Relaxed surfaces of Sm2HfN3 (P-3m1)

Miller indices refer to the conventional cell with roughly a = 3.4 Å, c = 8.6 Å. A slab's termination, or an adsorbate's site, needn't be the most stable one. Unless it was free, the lattice is the bulk crystal's, which may come from another functional.

A (10-12) slab (3 Hf, 9 N and 6 Sm atoms), relaxed in RPBE:
18
Lattice="3.4393 0 0 0 10.4922 0 0 0 20.6413" pbc="T T F"
Sm 1.72 1.794 7.835
N 0 3.601 7.772
Sm 1.72 5.379 7.862
N 0 10.283 7.908
N 0 7.277 8.072
Hf 1.72 8.824 8.171
Sm 0 3.598 10.25
N 1.72 1.864 10.321
N 1.72 5.54 10.338
Hf 0 7.11 10.321
N 1.72 8.68 10.303
Sm 0 0.13 10.392
Hf 1.72 5.396 12.471
N 0 6.943 12.569
N 0 3.936 12.734
Sm 1.72 1.934 12.806
Sm 1.72 8.841 12.779
N 0 0.126 12.869

A (10-12) slab with N added as an adsorbate (6 Hf, 19 N and 12 Sm atoms), relaxed in RPBE with the first 22 atoms held:
37
Lattice="6.8787 0 0 0 10.4922 0 0 0 20.6413" pbc="T T F"
N 0 3.601 6.522
N 3.439 3.601 6.522
Sm 1.72 1.794 6.585
Sm 5.159 1.794 6.585
Sm 1.72 5.379 6.612
Sm 5.159 5.379 6.612
N 0 10.283 6.658
N 3.439 10.283 6.658
N 0 7.277 6.822
N 3.439 7.277 6.822
Hf 1.72 8.824 6.921
Hf 5.159 8.824 6.921
Sm 0 3.598 9
Sm 3.439 3.598 9
Sm 0 0.13 9.142
Sm 3.439 0.13 9.142
N 1.72 1.864 9.071
N 5.159 1.864 9.071
Hf 0 7.11 9.071
Hf 3.439 7.11 9.071
N 1.72 8.68 9.053
N 5.159 8.68 9.053
N 1.719 5.538 9.094
N 5.16 5.538 9.094
Hf 1.725 5.396 11.221
Hf 5.154 5.396 11.221
N 3.439 6.938 11.319
N 0 6.966 11.329
N 3.439 0.137 11.351
N 0 3.905 11.495
N 3.439 3.923 11.485
N 0 0.105 11.576
Sm 1.724 1.945 11.634
Sm 5.154 1.945 11.634
Sm 1.73 8.842 11.632
Sm 5.149 8.842 11.632
N 3.439 0.045 12.714

A (10-12) slab with N added as an adsorbate (6 Hf, 19 N and 12 Sm atoms), relaxed in RPBE with the first 22 atoms held:
37
Lattice="6.8787 0 0 0 10.4922 0 0 0 20.6413" pbc="T T F"
N 0 3.601 6.522
N 3.439 3.601 6.522
Sm 1.72 1.794 6.585
Sm 5.159 1.794 6.585
Sm 1.72 5.379 6.612
Sm 5.159 5.379 6.612
N 0 10.283 6.658
N 3.439 10.283 6.658
N 0 7.277 6.822
N 3.439 7.277 6.822
Hf 1.72 8.824 6.921
Hf 5.159 8.824 6.921
Sm 0 3.598 9
Sm 3.439 3.598 9
Sm 0 0.13 9.142
Sm 3.439 0.13 9.142
N 1.72 1.864 9.071
N 5.159 1.864 9.071
Hf 0 7.11 9.071
Hf 3.439 7.11 9.071
N 1.72 8.68 9.053
N 5.159 8.68 9.053
N 1.738 5.542 9.087
N 5.14 5.542 9.087
N 0 7.014 11.089
Hf 1.726 5.395 11.294
Hf 5.153 5.395 11.294
N 3.439 6.971 11.272
Sm 1.714 1.938 11.542
Sm 5.165 1.938 11.542
N 0 3.945 11.456
N 3.439 3.993 11.506
N 0 0.121 11.611
N 3.439 0.072 11.626
Sm 1.701 8.85 11.63
Sm 5.177 8.85 11.63
N 0 6.867 12.47
